Relaxed point defects in Sr3N3B (P4/mmm)

Each is one defect in a periodic cell, named by the atoms that it adds and removes. Nearby atoms may have rearranged, and its site needn't be the most stable one. Unless it was free, the lattice is the bulk crystal's, which may come from another functional.

One N vacancy (B9N26Sr27), relaxed in r2SCAN:
62
Lattice="3.8251 3.8251 -8.3942 0 11.4753 0 7.6502 26.7757 8.3942" pbc="T T T"
Sr 5.737 13.39 -5.98
Sr 5.736 21.038 -5.984
Sr 5.735 17.213 -5.917
N 3.839 7.64 -5.55
N 3.82 11.475 -5.549
N 3.839 15.313 -5.55
B 3.831 7.647 -4.197
B 3.819 11.479 -4.198
B 3.825 15.3 -4.197
B 7.651 22.952 -4.195
B 7.642 26.78 -4.203
N 7.654 19.126 -2.851
N 7.645 26.775 -2.852
N 3.811 11.485 -2.844
N 3.811 15.288 -2.844
N 3.83 19.126 -2.846
N 7.651 22.951 -2.843
Sr 1.915 13.388 -2.477
Sr 1.913 5.735 -2.414
Sr 1.914 9.563 -2.41
Sr 5.748 17.224 -2.402
Sr 5.751 21.029 -2.428
Sr 5.732 24.862 -2.414
N 1.912 5.702 -0.002
N 1.914 9.598 0.002
Sr 3.924 11.376 -0.002
Sr 3.924 15.398 0.006
N 5.735 17.213 0.016
Sr 3.828 19.126 0.005
N 5.743 21.04 -0.002
Sr 7.65 22.951 0
N 5.687 24.862 -0.003
Sr 7.66 26.777 -0.001
N 9.565 28.688 -0.016
Sr 11.377 30.503 -0.006
Sr 7.641 30.599 0.001
N 9.614 32.515 0.003
Sr 11.376 34.525 0.002
N 9.557 36.336 0.002
Sr 5.746 17.223 2.435
Sr 5.751 21.028 2.422
Sr 5.733 24.862 2.406
Sr 9.552 28.678 2.402
Sr 9.569 32.514 2.414
Sr 9.549 36.348 2.428
N 3.809 15.286 2.839
N 3.83 19.128 2.847
N 3.814 22.962 2.839
N 7.649 22.95 2.843
N 7.646 26.775 2.851
N 7.656 30.602 2.852
B 3.822 15.295 4.192
B 7.653 26.782 4.203
B 7.658 30.597 4.203
B 7.65 34.425 4.195
N 7.645 34.424 5.547
N 7.666 26.79 5.555
N 7.661 30.589 5.556
Sr 5.724 21.048 5.973
Sr 5.729 24.853 5.959
Sr 5.742 28.69 5.988
Sr 7.648 34.425 8.39
